Relaxed structures: P4/mmm NbIr(101) on I41md NbP(001)

5 cells of NbIr(101) on 6 of NbP(001), with [1-2-1] along [2-10]; the film is strained by +1.7% and −4.1% in the plane and +1.1% along its normal. The learned potential PET-MAD placed the film on the substrate, for up to three pairs of terminations. DFT then relaxed up to 6 Å on each side of the interface, with the rest of the substrate held and the rest of the film rigid, and the same atoms of each slab alone.

The interface (30 Ir, 60 Nb and 30 P atoms), relaxed in r2SCAN+rVV10:
120
Lattice="3.3343 6.6686 0 -6.6686 6.6686 0 0 0 40.32" pbc="T T F"
P -1.666 4.993 7.042
P 1.668 4.993 7.042
P -5.001 8.327 7.042
P -1.666 8.327 7.042
P 1.668 8.327 7.042
P -1.667 11.662 7.042
Nb 0.003 3.326 7.925
Nb -3.331 6.66 7.925
Nb 0.003 6.66 7.925
Nb -3.331 9.994 7.925
Nb 0.003 9.994 7.925
Nb -3.331 13.329 7.925
P 0.002 1.66 9.862
P -3.333 4.994 9.862
P 0.002 4.994 9.862
P -3.333 8.328 9.862
P 0.002 8.328 9.862
P -3.333 11.663 9.862
Nb -1.666 3.328 10.828
Nb -5 6.662 10.828
Nb -1.666 6.662 10.828
Nb 1.668 6.662 10.828
Nb -5 9.997 10.828
Nb -1.666 9.997 10.828
P 0 0 12.718
P -3.334 3.334 12.718
P 0 3.334 12.718
P -3.334 6.669 12.718
P 0 6.669 12.718
P -3.334 10.003 12.718
Nb -1.667 1.667 13.661
Nb -5.002 5.001 13.661
Nb -1.667 5.002 13.661
Nb 1.667 5.002 13.661
Nb -5.002 8.336 13.661
Nb -1.667 8.336 13.661
P -1.671 3.341 15.572
P 1.648 3.348 15.558
P -5.005 6.668 15.561
P -1.665 6.675 15.564
P 1.659 6.667 15.564
P -1.658 9.998 15.556
Nb -0.017 1.675 16.511
Nb -3.329 5.005 16.507
Nb -0.014 5.014 16.527
Nb 0.008 8.332 16.52
Nb -3.343 8.352 16.497
Nb -3.338 11.66 16.506
P 1.679 5.015 18.432
P -1.685 8.33 18.413
P -5.046 8.421 18.389
P -1.644 11.593 18.394
P -1.624 1.663 18.488
P -1.738 5.03 18.491
Nb -3.438 6.72 19.226
Nb -6.586 6.609 19.299
Nb -3.326 9.989 19.29
Nb -0.026 3.429 19.411
Nb -0.027 6.707 19.388
Nb 0.005 9.957 19.438
Nb -2.241 5.691 21.495
Ir 1.219 2.585 21.619
Ir 0.467 5.288 21.641
Nb -2.818 8.348 21.641
Ir -4.928 6.561 21.716
Nb 2.438 7.448 21.689
Ir -0.145 7.957 21.694
Nb -3.641 11.332 21.7
Ir -1.118 10.531 21.792
Nb -1.6 3.272 21.912
Nb -0.558 6.36 23.947
Ir -3.172 7.079 23.947
Ir -3.762 9.777 23.928
Nb 0.23 3.737 23.997
Ir 2.169 5.792 23.988
Nb -5.804 7.799 24.026
Ir -2.533 4.433 24.05
Ir 1.475 8.411 24.076
Nb -1.164 9.049 24.073
Nb -1.853 11.809 24.106
Ir -0.255 2.263 26.325
Nb -2.923 2.93 26.325
Nb 1.745 4.264 26.325
Ir -0.922 4.931 26.325
Nb -3.59 5.598 26.325
Ir -6.257 6.264 26.325
Nb 1.078 6.931 26.325
Ir -1.589 7.598 26.325
Nb -4.257 8.265 26.325
Ir -2.256 10.266 26.325
Nb -0.605 0.734 28.643
Nb -1.272 3.402 28.643
Ir -3.939 4.069 28.643
Ir 0.728 5.402 28.643
Nb -1.939 6.069 28.643
Ir -4.606 6.736 28.643
Ir 0.062 8.07 28.643
Nb -2.606 8.737 28.643
Ir -5.273 9.403 28.643
Nb -3.273 11.404 28.643
Ir -1.654 1.895 31.039
Nb 0.364 3.919 30.956
Ir -2.321 4.562 31.039
Nb -4.97 5.253 30.956
Ir 2.347 5.896 31.039
Nb -0.302 6.586 30.956
Ir -2.988 7.23 31.039
Nb -5.637 7.92 30.956
Nb -0.969 9.254 30.956
Ir -3.655 9.897 31.039
Ir 0.42 2.465 33.225
Ir -0.247 5.132 33.225
Ir -5.582 6.466 33.225
Ir -0.914 7.8 33.225
Ir -1.581 10.467 33.225
Nb -2.249 3.174 33.327
Nb -2.916 5.842 33.327
Nb 1.752 7.175 33.327
Nb -3.582 8.509 33.327
Nb -4.249 11.177 33.327

The strained slab of P4/mmm NbIr(101) alone (30 Ir and 30 Nb atoms), relaxed in r2SCAN+rVV10:
60
Lattice="3.3343 6.6686 0 -6.6686 6.6686 0 0 0 25.6" pbc="T T F"
Nb -2.345 3.075 6.931
Nb -3.012 5.742 6.931
Nb 1.656 7.076 6.931
Nb -3.679 8.41 6.931
Nb -4.346 11.077 6.931
Ir 0.292 2.42 7.135
Ir -0.375 5.088 7.135
Ir -5.71 6.421 7.135
Ir -1.042 7.755 7.135
Ir -1.709 10.423 7.135
Ir -1.775 1.822 9.215
Ir -2.442 4.49 9.215
Ir 2.226 5.823 9.215
Ir -3.109 7.157 9.215
Ir -3.776 9.825 9.215
Nb 0.222 3.791 9.394
Nb -5.113 5.124 9.394
Nb -0.445 6.458 9.394
Nb -5.78 7.792 9.394
Nb -1.112 9.125 9.394
Ir -0.176 2.321 11.638
Nb -2.844 2.988 11.638
Nb 1.825 4.321 11.638
Ir -0.843 4.988 11.638
Nb -3.51 5.655 11.638
Ir -6.178 6.322 11.638
Nb 1.158 6.989 11.638
Ir -1.51 7.656 11.638
Nb -4.177 8.323 11.638
Ir -2.177 10.323 11.638
Nb -0.526 0.792 13.956
Nb -1.193 3.459 13.956
Ir -3.86 4.126 13.956
Ir 0.808 5.46 13.956
Nb -1.859 6.127 13.956
Ir -4.527 6.794 13.956
Ir 0.141 8.127 13.956
Nb -2.526 8.794 13.956
Ir -5.194 9.461 13.956
Nb -3.193 11.462 13.956
Nb 0.444 3.977 16.269
Nb -4.891 5.31 16.269
Nb -0.223 6.644 16.269
Nb -5.558 7.978 16.269
Nb -0.89 9.311 16.269
Ir -1.575 1.952 16.352
Ir -2.241 4.62 16.352
Ir 2.427 5.954 16.352
Ir -2.908 7.287 16.352
Ir -3.575 9.955 16.352
Ir 0.499 2.522 18.538
Ir -0.168 5.19 18.538
Ir -5.503 6.524 18.538
Ir -0.834 7.857 18.538
Ir -1.501 10.525 18.538
Nb -2.169 3.232 18.64
Nb -2.836 5.899 18.64
Nb 1.832 7.233 18.64
Nb -3.503 8.567 18.64
Nb -4.17 11.234 18.64
